Relaxed point defects in Cu2Mg8S9 (P-31m)

Each is one defect in a periodic cell, named by the atoms that it adds and removes. Nearby atoms may have rearranged, and its site needn't be the most stable one. Unless it was free, the lattice is the bulk crystal's, which may come from another functional.

One S vacancy (Cu6Mg24S26, charge +2), loosely relaxed in r2SCAN+rVV10:
56
Lattice="-9.6143 -5.5508 0 0 -11.1016 0 -6.4095 0 9.1654" pbc="T T T"
Mg -9.605 -12.938 0.012
Mg -9.61 -9.27 0.015
Mg -3.226 -9.164 0.031
Mg -3.231 -1.941 0.032
Cu -1.234 -11.117 0.581
Cu -3.132 -5.537 1.205
Cu -6.428 -11.081 1.332
S -7.501 -9.112 1.548
S -10.648 -14.709 1.61
S -7.482 -13.077 1.56
S -10.561 -11.119 1.581
S -4.168 -11.112 1.558
S -10.652 -7.503 1.624
S -4.388 -7.396 1.565
S -4.394 -3.699 1.566
Mg -11.717 -12.96 3.095
Mg -8.564 -11.099 3.126
Mg -11.719 -9.252 3.103
Mg -5.304 -9.217 3.101
Mg -5.301 -1.877 3.107
Mg -8.655 -14.631 3.197
Mg -8.658 -7.572 3.206
Mg -11.758 -5.552 3.159
Mg -5.165 -5.546 3.225
S -6.439 -7.344 4.503
S -6.443 -3.749 4.51
S -12.803 -14.782 4.59
S -9.582 -12.904 4.643
S -12.774 -11.104 4.625
S -6.388 -11.1 4.596
S -12.789 -7.424 4.6
S -9.58 -5.545 4.553
S -9.591 -9.304 4.651
Mg -13.776 -5.552 6.024
Mg -10.679 -14.75 6.074
Mg -10.606 -11.105 6.131
Mg -7.456 -9.174 6.087
Mg -10.675 -7.463 6.081
Mg -4.288 -7.407 6.068
Mg -7.435 -5.548 6.084
Mg -4.291 -3.692 6.079
Mg -7.454 -1.928 6.089
S -14.879 -14.661 7.628
S -11.624 -12.972 7.591
S -8.504 -11.088 7.642
S -11.644 -9.243 7.593
S -14.872 -7.534 7.644
S -8.499 -7.465 7.634
S -5.421 -5.542 7.604
S -8.507 -3.638 7.634
Cu -6.22 -11.103 7.692
S -11.896 -5.542 7.708
Cu -9.659 -5.561 7.846
Cu -12.845 -11.125 7.964
Mg -12.735 -14.597 9.02
Mg -12.73 -7.598 9.024

One S vacancy (Cu6Mg24S26, charge -2), loosely relaxed in r2SCAN+rVV10:
56
Lattice="-9.6143 -5.5508 0 0 -11.1016 0 -6.4095 0 9.1654" pbc="T T T"
Mg -3.203 -9.299 0.001
Cu -6.539 -11.076 1.246
Cu -3.276 -5.55 1.402
S -7.566 -13.075 1.546
S -10.648 -11.112 1.524
S -4.283 -11.113 1.522
S -7.578 -9.099 1.514
S -4.413 -7.469 1.513
Cu -7.632 -5.564 1.541
S -4.434 -3.651 1.524
S -1.113 -9.226 1.56
S -1.126 -1.871 1.561
Mg -2.121 -11.097 2.958
Mg -2.13 -7.487 3.024
Mg -2.138 -3.615 3.016
Mg -8.658 -11.104 3.061
Mg -5.416 -9.175 3.073
Mg -8.569 -7.292 3.139
Mg -5.677 -5.558 3.128
Mg -8.591 -3.806 3.13
Mg -5.413 -1.916 3.075
S -6.485 -11.095 4.501
S -3.268 -9.257 4.508
S -3.271 -5.551 4.548
S -3.259 -1.85 4.508
S -9.666 -12.954 4.569
S -9.677 -9.241 4.556
S -6.466 -7.433 4.666
S -9.698 -5.544 4.68
S -6.486 -3.671 4.659
Mg -4.323 -11.101 5.935
Mg -4.332 -7.439 6.036
Mg -4.344 -3.658 6.049
Mg -10.752 -14.784 6.066
Mg -7.565 -12.907 6.137
Mg -10.694 -11.103 6.074
Mg -7.563 -9.299 6.126
Mg -10.752 -7.425 6.059
Mg -7.503 -5.556 6.117
S -5.444 -9.155 7.422
S -11.821 -5.561 7.425
S -5.437 -1.92 7.452
S -11.785 -13.061 7.609
S -8.693 -11.097 7.551
S -11.802 -9.168 7.577
S -8.57 -7.501 7.647
S -5.491 -5.532 7.649
S -8.588 -3.621 7.646
Cu -12.879 -11.124 7.87
Cu -9.638 -5.57 8.001
Cu -14.648 -5.524 8.517
Mg -6.446 -7.496 9.147
Mg -12.851 -7.338 9.073
Mg -12.866 -3.762 9.095
Mg -9.614 -12.91 9.163
Mg -6.46 -3.602 9.152

One S vacancy (Cu6Mg24S26, charge -1, atomic moments summing to 0.4 μB), relaxed in r2SCAN+rVV10:
56
Lattice="-9.6143 -5.5508 0 0 -11.1016 0 -6.4095 0 9.1654" pbc="T T T"
Cu -6.53 -11.075 1.25
Cu -3.247 -5.546 1.334
S -7.566 -13.064 1.539
S -10.635 -11.111 1.528
S -4.278 -11.111 1.521
S -7.582 -9.109 1.521
S -4.412 -7.451 1.515
S -4.424 -3.658 1.515
S -1.122 -9.21 1.563
Cu -7.649 -5.565 1.568
S -1.128 -1.885 1.561
Mg -2.129 -11.097 2.949
Mg -2.141 -7.47 3.032
Mg -2.145 -3.629 3.029
Mg -8.662 -14.781 3.13
Mg -8.655 -11.102 3.082
Mg -5.394 -9.188 3.069
Mg -8.65 -7.413 3.141
Mg -5.517 -5.558 3.118
Mg -5.391 -1.907 3.067
S -6.471 -11.099 4.518
S -3.262 -9.255 4.526
S -3.267 -5.554 4.549
S -3.256 -1.847 4.528
S -9.668 -12.945 4.579
S -9.675 -9.255 4.575
S -6.477 -7.418 4.608
S -9.688 -5.548 4.629
S -6.492 -3.689 4.598
Mg -4.32 -11.1 5.946
Mg -4.336 -7.433 6.034
Mg -4.338 -3.666 6.041
Mg -10.758 -14.777 6.063
Mg -7.559 -12.901 6.14
Mg -10.672 -11.105 6.098
Mg -7.55 -9.305 6.135
Mg -10.761 -7.431 6.06
Mg -7.5 -5.556 6.088
S -5.422 -9.144 7.487
S -11.875 -5.551 7.499
S -5.422 -1.936 7.504
S -11.762 -13.04 7.602
S -8.668 -11.1 7.575
S -11.776 -9.183 7.581
S -8.573 -7.496 7.628
S -5.487 -5.531 7.618
S -8.587 -3.626 7.622
Cu -12.882 -11.122 7.867
Cu -9.667 -5.571 7.943
Cu -14.765 -5.534 8.548
Mg -12.863 -14.789 9.091
Mg -12.846 -7.42 9.074
Mg -9.61 -12.909 9.154
Mg -9.607 -9.302 9.158
Mg -6.469 -7.454 9.155
Mg -6.48 -3.643 9.159

One Mg vacancy (Cu6Mg23S27, charge -2), relaxed in r2SCAN+rVV10:
56
Lattice="-9.6143 -5.5508 0 0 -11.1016 0 -6.4095 0 9.1654" pbc="T T T"
Mg -0.02 -7.408 -0.001
Mg -6.384 -7.367 0.054
Mg -6.388 -3.734 0.056
Cu -9.613 -5.535 1.233
Cu -6.402 -11.083 1.286
S -7.537 -13.006 1.541
S -10.672 -11.107 1.546
S -7.55 -9.181 1.535
S -4.275 -7.567 1.487
Cu -3.405 -5.539 1.453
S -4.286 -3.526 1.477
S -4.187 -11.102 1.555
S -1.114 -9.167 1.561
S -7.417 -5.556 1.552
S -1.097 -1.922 1.57
Mg -8.627 -11.096 3.066
Mg -2.171 -11.095 3.069
Mg -5.335 -9.137 3.085
Mg -8.439 -7.379 3.082
Mg -2.175 -7.417 3.09
Mg -8.434 -3.72 3.077
Mg -2.175 -3.675 3.087
Mg -5.331 -1.954 3.088
S -12.82 -14.816 4.587
S -9.609 -12.963 4.56
S -12.74 -11.1 4.643
S -6.4 -11.097 4.552
S -9.627 -9.238 4.562
S -6.427 -7.459 4.632
S -12.801 -7.381 4.59
S -9.622 -5.548 4.592
S -6.442 -3.639 4.632
Mg -10.655 -11.105 6.044
Mg -7.483 -9.203 6.043
Mg -4.313 -7.397 6.009
Mg -7.402 -5.553 6
Mg -4.315 -3.702 6.01
Mg -7.484 -1.895 6.046
Mg -10.691 -14.768 6.09
Mg -10.687 -7.432 6.093
Mg -13.843 -5.551 6.076
S -14.897 -14.719 7.603
S -11.709 -13.035 7.616
S -8.62 -11.088 7.587
S -11.72 -9.172 7.602
S -14.878 -7.491 7.616
S -8.499 -7.489 7.611
S -11.814 -5.542 7.604
S -5.445 -5.547 7.615
S -8.512 -3.621 7.602
Cu -12.821 -11.112 7.868
Cu -6.378 -11.119 7.868
Cu -9.582 -5.564 8.009
Mg -9.613 -12.947 9.164
Mg -9.619 -9.248 9.164
Mg -6.432 -3.693 9.163

One interstitial S atom (Cu6Mg24S28, charge -2), relaxed in r2SCAN+rVV10:
58
Lattice="-9.6143 -5.5508 0 0 -11.1016 0 -6.4095 0 9.1654" pbc="T T T"
Mg -9.587 -12.962 0.038
Mg -9.593 -9.165 0.045
Mg -3.211 -1.876 0.025
Mg -3.256 -9.131 0.065
Mg -6.411 -3.779 0.129
Mg -6.588 -7.084 0.166
Cu -1.323 -11.112 0.561
S -8.709 -5.599 0.746
Cu -6.46 -11.032 1.348
Cu -3.191 -5.489 1.328
S -4.152 -3.498 1.547
S -7.492 -13.018 1.576
S -10.542 -11.087 1.58
S -4.225 -11.058 1.609
S -7.504 -9.066 1.552
S -1.177 -9.066 1.643
S -4.177 -7.472 1.64
S -10.799 -7.551 1.696
S -6.486 -5.389 2.018
Mg -8.446 -3.98 2.686
Mg -8.437 -7.062 2.756
Mg -11.672 -12.949 3.126
Mg -11.716 -9.206 3.146
Mg -5.286 -9.162 3.101
Mg -11.738 -5.527 3.15
Mg -5.301 -1.92 3.089
Mg -8.586 -11.07 3.152
Mg -5.01 -5.646 3.632
S -6.374 -11.074 4.532
S -12.764 -14.778 4.638
S -9.565 -12.914 4.633
S -9.568 -9.226 4.628
S -12.763 -7.352 4.635
S -9.538 -5.508 4.558
S -6.36 -7.423 4.682
S -6.302 -3.665 4.692
S -12.6 -11.083 4.764
Mg -7.425 -1.9 6.045
Mg -10.629 -14.72 6.084
Mg -13.823 -9.184 6.14
Mg -7.447 -9.183 6.078
Mg -10.637 -7.426 6.088
Mg -13.815 -5.526 6.075
Mg -7.383 -5.505 6.098
Mg -13.824 -12.978 6.175
Mg -10.528 -11.059 6.157
S -14.879 -14.624 7.543
S -5.275 -1.981 7.493
S -8.585 -11.056 7.615
S -8.466 -7.443 7.64
S -11.814 -5.507 7.629
S -8.472 -3.614 7.625
S -11.668 -13.025 7.674
S -14.981 -11.077 7.676
S -11.684 -9.108 7.673
Cu -6.278 -11.083 7.78
Cu -12.734 -11.07 7.976
Cu -9.597 -5.537 7.951

One interstitial S atom (Cu6Mg24S28, charge -1, atomic moments summing to 0.6 μB), relaxed in r2SCAN+rVV10:
58
Lattice="-9.6143 -5.5508 0 0 -11.1016 0 -6.4095 0 9.1654" pbc="T T T"
Mg -3.222 -9.15 0.047
Mg -9.627 -12.926 0.064
Mg -9.618 -9.204 0.054
Mg -6.335 -7.268 0.096
Cu -1.204 -11.116 0.505
Cu -6.448 -11.022 1.324
Cu -3.222 -5.48 1.291
S -8.703 -5.741 1.354
S -7.502 -9.082 1.55
S -6.414 -5.25 1.538
S -4.144 -3.454 1.508
S -7.495 -12.991 1.572
S -10.57 -11.085 1.59
S -4.214 -11.055 1.578
S -1.189 -9.062 1.63
S -4.189 -7.485 1.621
S -1.243 -2.032 1.667
Mg -8.495 -3.809 2.921
Mg -11.752 -16.618 3.122
Mg -11.704 -12.939 3.117
Mg -8.574 -11.103 3.122
Mg -11.769 -9.238 3.147
Mg -5.299 -9.179 3.092
Mg -8.658 -7.451 3.09
Mg -5.306 -1.89 3.068
Mg -5.181 -5.624 3.436
S -12.814 -14.757 4.618
S -9.57 -12.934 4.608
S -6.383 -11.068 4.589
S -9.594 -9.252 4.637
S -12.807 -7.376 4.611
S -6.433 -7.397 4.615
S -9.611 -5.53 4.627
S -6.377 -3.68 4.607
S -12.713 -11.08 4.693
Mg -4.22 -11.091 6.015
Mg -10.646 -14.757 6.056
Mg -13.872 -12.954 6.12
Mg -13.863 -9.189 6.107
Mg -10.683 -7.386 6.097
Mg -7.429 -5.505 6.098
Mg -7.42 -1.847 6.103
Mg -10.547 -11.069 6.154
Mg -7.419 -9.234 6.152
S -11.793 -5.491 7.521
S -14.896 -14.597 7.617
S -11.637 -12.941 7.571
S -8.506 -11.063 7.601
S -8.469 -7.454 7.632
S -5.396 -5.526 7.631
S -8.479 -3.607 7.61
S -5.3 -1.995 7.554
S -11.679 -9.111 7.658
Cu -9.591 -5.541 7.936
Cu -12.79 -11.036 7.961
Cu -15.16 -5.527 8.325
Mg -12.678 -14.605 9.094
Mg -9.595 -12.934 9.139

One interstitial Mg atom (Cu6Mg25S27, charge +2), loosely relaxed in r2SCAN+rVV10:
58
Lattice="-9.6143 -5.5508 0 0 -11.1016 0 -6.4095 0 9.1654" pbc="T T T"
Mg -6.484 -14.789 0.014
Mg -9.616 -12.969 0.018
Mg -3.24 -12.914 0.01
Mg -3.248 -9.29 0.016
Mg -9.621 -9.234 0.014
Mg -6.48 -7.418 0.016
Mg -3.247 -5.552 0.014
Cu -6.462 -11.088 1.272
Cu -9.659 -5.522 1.298
S -1.155 -9.169 1.474
S -7.447 -5.555 1.489
S -1.135 -1.903 1.474
S -7.549 -13.028 1.582
S -4.236 -11.111 1.581
S -7.564 -9.169 1.577
S -4.303 -7.392 1.572
S -1.119 -5.55 1.563
S -4.305 -3.701 1.554
Cu -3.247 -5.533 2.516
Mg -8.554 -14.749 3.091
Mg -11.659 -13.191 3.138
Mg -8.613 -11.097 3.079
Mg -2.236 -11.097 3.085
Mg -5.377 -9.225 3.081
Mg -11.645 -8.994 3.116
Mg -8.558 -7.441 3.092
Mg -5.662 -5.554 3.132
Mg -5.372 -1.877 3.08
S -9.665 -5.536 4.43
S -9.639 -12.943 4.585
S -6.449 -11.104 4.594
S -9.653 -9.257 4.593
S -3.266 -9.266 4.59
S -6.445 -7.406 4.602
S -6.451 -3.699 4.595
S -3.25 -1.844 4.591
S -12.859 -11.118 4.759
Mg -10.855 -14.567 6.038
Mg -7.529 -12.98 6.104
Mg -10.663 -11.11 6.092
Mg -4.288 -11.106 6.108
Mg -7.531 -9.231 6.107
Mg -10.864 -7.651 6.058
Mg -4.337 -7.463 6.104
Mg -7.225 -5.551 6.076
Mg -4.336 -3.66 6.098
Cu -9.646 -5.569 6.672
S -8.668 -11.093 7.604
S -5.352 -9.183 7.613
S -8.583 -7.4 7.634
S -11.779 -5.552 7.625
S -8.591 -3.716 7.621
S -5.332 -1.934 7.612
S -11.742 -13.04 7.712
S -11.758 -9.192 7.706
S -5.438 -5.552 7.712
Cu -12.833 -11.128 7.895
Cu -6.444 -11.122 7.92

S in place of one Cu atom (Cu5Mg24S28, charge +1), loosely relaxed in r2SCAN+rVV10:
57
Lattice="-9.6143 -5.5508 0 0 -11.1016 0 -6.4095 0 9.1654" pbc="T T T"
Cu -3.212 -5.535 1.21
Cu -6.534 -10.889 1.291
S -9.436 -5.894 1.259
S -7.499 -12.923 1.527
S -4.289 -11.065 1.526
S -7.642 -8.957 1.511
S -7.116 -5.251 1.461
S -4.303 -3.63 1.549
S -1.516 -2.005 1.45
S -10.465 -15.188 1.649
S -10.608 -11.236 1.565
S -4.183 -7.533 1.567
Mg -8.604 -11.101 3.099
Mg -11.796 -9.262 3.145
Mg -5.31 -9.199 3.097
Mg -5.302 -5.512 3.142
Mg -8.399 -3.622 3.138
Mg -5.339 -1.85 3.058
Mg -2.283 -0.081 3.143
Mg -11.795 -12.872 3.216
Mg -8.528 -7.407 3.238
S -9.615 -12.966 4.552
S -12.829 -11.077 4.63
S -6.425 -11.07 4.565
S -3.191 -9.257 4.556
S -9.645 -9.247 4.561
S -6.386 -7.371 4.565
S -9.587 -5.592 4.608
S -6.387 -3.67 4.604
S -3.237 -1.85 4.604
Mg -10.679 -14.805 6.037
Mg -10.622 -11.084 6.078
Mg -7.47 -9.259 6.102
Mg -10.721 -7.428 6.075
Mg -4.312 -7.444 6.082
Mg -13.885 -5.573 6.11
Mg -7.43 -5.527 6.075
Mg -4.297 -3.653 6.103
Mg -7.456 -1.861 6.108
S -11.72 -13.006 7.528
S -14.914 -14.755 7.592
S -8.606 -11.112 7.588
S -11.725 -9.165 7.597
S -14.902 -7.496 7.586
S -11.794 -5.532 7.569
S -5.419 -5.529 7.597
S -8.538 -3.651 7.566
S -8.455 -7.557 7.684
Cu -12.819 -11.089 7.935
Cu -9.564 -5.633 7.864
Cu -6.381 -11.146 8.171
Mg -9.751 -12.933 9.042
Mg -12.764 -14.681 9.051
Mg -15.938 -12.914 9.088
Mg -9.685 -9.306 9.089
Mg -12.759 -7.342 9.136
Mg -6.484 -3.724 9.132

S in place of one Mg atom (Cu6Mg23S28, charge +2), loosely relaxed in r2SCAN+rVV10:
57
Lattice="-9.6143 -5.5508 0 0 -11.1016 0 -6.4095 0 9.1654" pbc="T T T"
Mg -6.406 -7.393 0.01
S -0.022 -7.411 0.003
Cu -6.417 -11.148 1.283
Cu -9.703 -5.481 1.289
Cu -3.132 -5.506 1.288
S -1.087 -9.078 1.416
S -7.565 -13.021 1.459
S -10.557 -11.172 1.453
S -4.179 -11.104 1.576
S -7.496 -9.18 1.55
S -4.3 -7.437 1.558
S -7.44 -5.55 1.551
S -4.319 -3.618 1.558
S -1.097 -1.924 1.566
Mg -11.761 -12.986 3.119
Mg -8.572 -11.072 3.102
Mg -11.782 -9.167 3.132
Mg -5.333 -9.191 3.087
Mg -8.5 -7.43 3.086
Mg -11.811 -5.624 3.144
Mg -5.397 -5.566 3.08
Mg -8.488 -3.676 3.107
Mg -5.273 -1.864 3.121
S -9.604 -12.95 4.535
S -6.402 -11.104 4.583
S -3.207 -9.276 4.58
S -9.635 -9.241 4.581
S -6.406 -7.394 4.626
S -9.62 -5.552 4.582
S -3.202 -5.539 4.578
S -6.398 -3.69 4.581
S -3.211 -1.853 4.585
Mg -7.513 -9.24 6.049
Mg -10.772 -7.417 6.024
Mg -4.256 -3.635 6.046
Mg -4.221 -0.065 6.035
Mg -10.684 -14.746 6.077
Mg -10.625 -11.121 6.075
Mg -4.262 -7.435 6.059
Mg -7.428 -5.513 6.058
Mg -7.518 -1.887 6.086
S -11.7 -13.001 7.614
S -8.591 -11.106 7.607
S -11.709 -9.164 7.59
S -14.912 -7.479 7.608
S -11.829 -5.538 7.596
S -8.527 -3.664 7.613
S -14.956 -14.654 7.709
S -8.411 -7.498 7.747
S -5.442 -5.586 7.699
Cu -12.861 -11.082 7.872
Cu -6.334 -11.057 7.884
Cu -9.6 -5.656 7.883
Mg -9.606 -12.95 9.155
Mg -9.676 -9.284 9.163
Mg -16.013 -9.212 9.164
Mg -12.78 -3.71 9.164

S in place of one Mg atom (Cu6Mg23S28, charge -2), loosely relaxed in r2SCAN+rVV10:
57
Lattice="-9.6143 -5.5508 0 0 -11.1016 0 -6.4095 0 9.1654" pbc="T T T"
Mg -6.508 -14.79 0.011
Mg -3.117 -9.21 0.049
Mg -6.432 -7.443 0.021
Mg -3.186 -1.925 0.017
Cu -7.502 -11.165 0.77
Cu -9.611 -5.567 1.217
Cu -3.219 -5.57 1.289
S -1.117 -1.941 1.549
S -4.295 -11.119 1.57
S -1.149 -9.242 1.608
S -4.328 -7.494 1.563
S -7.396 -5.587 1.591
S -4.332 -3.646 1.551
S -7.414 -13.112 1.709
S -7.504 -9.148 1.656
S -10.653 -11.027 1.769
Mg -8.613 -14.766 3.026
Mg -2.2 -11.046 3
Mg -11.705 -12.99 3.063
Mg -5.367 -12.962 3.051
Mg -5.385 -9.264 3.074
Mg -11.71 -9.237 3.111
Mg -8.565 -7.458 3.092
Mg -5.372 -5.583 3.11
Mg -8.59 -11.138 3.192
S -9.603 -12.983 4.633
S -6.426 -11.14 4.615
S -9.594 -9.26 4.636
S -3.235 -9.239 4.568
S -6.407 -7.413 4.593
S -9.642 -5.559 4.561
S -3.201 -5.574 4.578
S -3.199 -1.812 4.554
S -6.383 -3.761 4.658
Mg -13.8 -9.149 6.024
Mg -7.567 -5.545 5.964
Mg -10.741 -14.813 6.077
Mg -10.694 -11.126 6.082
Mg -4.247 -11.068 6.069
Mg -10.68 -7.42 6.074
Mg -7.489 -1.921 6.098
Mg -13.949 -12.946 6.238
Mg -7.455 -9.174 6.19
S -5.267 -9.352 7.532
S -11.678 -13.117 7.592
S -8.651 -11.122 7.647
S -11.634 -9.139 7.587
S -8.696 -7.511 7.614
S -11.888 -5.57 7.623
S -8.565 -3.633 7.602
S -14.053 -10.852 7.74
S -14.94 -7.594 7.674
Cu -6.424 -11.227 7.881
S -6.387 -6.267 7.878
Cu -9.682 -5.541 7.947
Cu -11.759 -11.112 8.719
Mg -6.519 -3.935 9.11

S in place of one Mg atom (Cu6Mg23S28, charge -4), relaxed in r2SCAN+rVV10:
57
Lattice="-9.6143 -5.5508 0 0 -11.1016 0 -6.4095 0 9.1654" pbc="T T T"
Mg -6.316 -14.721 0.002
S -4.168 -7.693 0.977
Cu -6.348 -11.041 1.306
Cu -9.83 -5.492 1.293
S -7.508 -12.992 1.501
S -4.13 -11.13 1.462
S -7.521 -9.149 1.506
Cu -4.13 -5.559 1.499
S -7.545 -5.546 1.452
S -4.241 -3.417 1.5
S -10.73 -14.606 1.601
S -10.611 -11.099 1.597
S -10.697 -7.523 1.574
Mg -5.418 -8.575 2.962
Mg -2.542 -7.15 3.023
Mg -8.488 -14.749 3.082
Mg -8.626 -11.101 3.109
Mg -2.26 -11.019 3.075
Mg -8.568 -7.433 3.086
Mg -2.163 -3.764 3.091
Mg -5.378 -1.929 3.122
S -4.988 -6.236 3.41
S -3.264 -9.164 4.491
S -9.573 -12.983 4.594
S -6.433 -11.157 4.554
S -9.645 -9.243 4.551
S -9.703 -5.521 4.555
S -6.474 -3.644 4.641
S -3.214 -1.792 4.554
S -6.864 -7.71 4.838
S -12.354 -10.97 4.929
Mg -4.528 -7.166 5.633
Mg -4.311 -10.999 5.905
Mg -7.502 -5.587 6.016
Mg -4.267 -3.697 5.971
Mg -10.718 -14.756 6.052
Mg -10.679 -7.446 6.094
Mg -7.464 -1.919 6.066
Mg -10.407 -11.137 6.197
Mg -7.508 -9.428 6.261
S -5.284 -9.07 7.508
S -11.896 -5.518 7.468
S -11.61 -13.055 7.649
S -8.446 -11.204 7.643
S -11.74 -9.204 7.576
S -8.532 -7.449 7.599
S -5.454 -5.547 7.564
S -8.549 -3.733 7.613
S -5.335 -1.985 7.554
Cu -12.829 -11.197 7.733
Cu -9.723 -5.639 8.35
Cu -14.744 -5.506 8.483
Mg -9.477 -9.422 9.022
Mg -12.791 -7.485 9.066
Mg -6.459 -7.37 9.146
Mg -6.463 -3.729 9.147
Mg -9.563 -1.868 9.136

S in place of one Mg atom (Cu6Mg23S28, charge +1, atomic moments summing to 0.7 μB), loosely relaxed in r2SCAN+rVV10:
57
Lattice="-9.6143 -5.5508 0 0 -11.1016 0 -6.4095 0 9.1654" pbc="T T T"
Mg -6.402 -7.379 -0.001
S -0.025 -7.416 0.004
Mg -6.386 -3.687 0.009
Cu -6.395 -11.105 1.281
Cu -9.681 -5.541 1.293
Cu -3.111 -5.517 1.269
S -10.527 -11.22 1.436
S -7.488 -9.165 1.537
S -1.182 -9.213 1.53
S -7.443 -13.016 1.555
S -4.169 -11.101 1.582
S -4.311 -7.434 1.566
S -7.432 -5.541 1.557
S -4.3 -3.635 1.556
S -1.097 -1.974 1.556
Mg -11.76 -13.009 3.108
Mg -8.556 -11.108 3.078
Mg -11.786 -9.177 3.128
Mg -5.327 -9.191 3.098
Mg -8.507 -7.436 3.085
Mg -11.802 -5.579 3.139
Mg -5.387 -5.557 3.081
Mg -8.505 -3.67 3.082
Mg -5.289 -1.874 3.112
S -9.606 -12.963 4.541
S -9.632 -9.274 4.54
S -12.801 -11.099 4.56
S -6.402 -11.085 4.605
S -3.237 -9.252 4.626
S -12.817 -7.397 4.582
S -6.418 -7.388 4.623
S -9.619 -5.554 4.582
S -6.407 -3.696 4.581
Mg -10.734 -7.427 6.029
Mg -4.229 -0.065 6.04
Mg -10.693 -14.751 6.078
Mg -10.624 -11.116 6.064
Mg -7.532 -9.227 6.06
Mg -4.286 -7.403 6.087
Mg -7.431 -5.529 6.083
Mg -4.27 -3.64 6.052
Mg -7.507 -1.885 6.084
S -11.683 -13.004 7.626
S -8.597 -11.117 7.596
S -11.701 -9.156 7.583
S -14.914 -7.455 7.609
S -8.568 -7.513 7.636
S -11.87 -5.511 7.608
S -5.378 -5.482 7.603
S -8.516 -3.661 7.607
S -14.982 -14.609 7.727
Cu -12.812 -11.085 7.876
Cu -6.338 -11.036 7.898
Cu -9.636 -5.608 7.875
Mg -9.664 -9.278 9.163
Mg -16.001 -9.236 9.153
Mg -9.593 -1.852 9.164

S in place of one Mg atom (Cu6Mg23S28, charge -1, atomic moments summing to 0.7 μB), loosely relaxed in r2SCAN+rVV10:
57
Lattice="-9.6143 -5.5508 0 0 -11.1016 0 -6.4095 0 9.1654" pbc="T T T"
Mg -6.491 -14.781 0.034
Mg -6.405 -7.41 0.018
Mg -3.196 -1.933 0.014
Mg -3.135 -9.242 0.061
Mg -0.073 -3.689 0.093
Cu -7.505 -11.138 0.81
Cu -9.586 -5.554 1.232
Cu -3.209 -5.571 1.299
S -4.315 -11.115 1.55
S -1.146 -9.246 1.6
S -4.321 -7.495 1.562
S -7.383 -5.581 1.588
S -4.321 -3.644 1.554
S -1.138 -1.902 1.572
S -7.41 -13.102 1.734
S -10.625 -11.014 1.699
S -7.518 -9.102 1.659
Mg -8.609 -14.772 3.041
Mg -11.692 -12.994 3.037
Mg -2.206 -11.048 2.988
Mg -5.382 -9.268 3.062
Mg -11.713 -9.238 3.095
Mg -8.566 -7.429 3.124
Mg -5.373 -5.578 3.111
Mg -5.357 -1.863 3.062
Mg -8.604 -11.155 3.209
S -3.22 -9.267 4.543
S -9.615 -12.997 4.632
S -12.817 -11.128 4.591
S -6.428 -11.13 4.617
S -9.614 -9.269 4.616
S -6.402 -7.421 4.601
S -9.642 -5.56 4.572
S -3.211 -1.818 4.55
S -6.374 -3.771 4.679
Mg -13.813 -9.152 6.024
Mg -7.568 -5.568 5.978
Mg -10.721 -14.825 6.083
Mg -13.857 -13.026 6.093
Mg -10.689 -11.122 6.076
Mg -4.236 -11.073 6.05
Mg -7.488 -9.21 6.132
Mg -10.711 -7.429 6.061
Mg -7.493 -1.926 6.098
S -14.876 -14.846 7.531
S -11.696 -13.11 7.578
S -8.655 -11.157 7.643
S -11.696 -9.155 7.573
S -8.731 -7.576 7.587
S -11.87 -5.548 7.615
S -8.494 -3.679 7.636
S -14.937 -7.527 7.668
S -14.18 -10.873 7.799
Cu -6.418 -11.14 7.885
S -6.366 -6.428 7.885
Cu -9.648 -5.577 7.953
Cu -11.805 -11.129 8.695

S in place of one Mg atom (Cu6Mg23S28, charge -3, atomic moments summing to 0.7 μB), loosely relaxed in r2SCAN+rVV10:
57
Lattice="-9.6143 -5.5508 0 0 -11.1016 0 -6.4095 0 9.1654" pbc="T T T"
Mg -6.311 -14.702 0.01
S -4.214 -7.751 1.25
Cu -6.347 -11.032 1.329
Cu -9.74 -5.493 1.254
S -4.13 -11.181 1.417
S -7.542 -9.153 1.447
S -7.513 -12.99 1.466
S -10.61 -11.087 1.52
S -1.097 -9.09 1.538
S -7.463 -5.551 1.488
S -4.263 -3.497 1.495
S -1.083 -1.941 1.48
Cu -4.421 -5.635 1.74
Mg -8.64 -11.078 3.048
Mg -2.239 -11.028 3.037
Mg -8.631 -7.443 3.003
Mg -2.284 -7.246 3.019
Mg -2.11 -3.703 2.979
Mg -8.489 -14.739 3.063
Mg -5.354 -1.917 3.084
Mg -5.429 -8.785 3.16
S -5 -6.289 3.877
S -9.586 -12.964 4.549
S -6.405 -11.08 4.469
S -9.64 -9.239 4.523
S -3.229 -9.216 4.516
S -9.711 -5.5 4.534
S -3.197 -1.788 4.52
S -6.519 -3.546 4.633
S -12.331 -10.888 4.706
S -6.975 -7.641 4.735
Mg -4.298 -11.074 5.894
Mg -4.297 -7.336 5.949
Mg -4.285 -3.727 5.897
Mg -10.698 -14.786 6.036
Mg -7.487 -5.546 5.984
Mg -7.482 -12.951 6.091
Mg -10.479 -11.109 6.127
Mg -10.665 -7.408 6.051
Mg -7.548 -9.378 6.215
S -11.694 -9.194 7.544
S -5.352 -9.102 7.492
S -11.888 -5.515 7.519
S -5.439 -5.536 7.532
S -5.309 -1.959 7.506
S -11.704 -13.028 7.565
S -8.528 -11.163 7.591
S -8.587 -7.417 7.628
S -8.591 -3.728 7.583
Cu -12.831 -11.102 7.861
Cu -9.767 -5.614 8.514
Cu -14.579 -5.517 8.499
Mg -9.534 -9.357 9.035
Mg -12.735 -7.521 9.092
Mg -6.466 -7.344 9.116
Mg -6.445 -3.729 9.087
Mg -9.59 -1.892 9.091
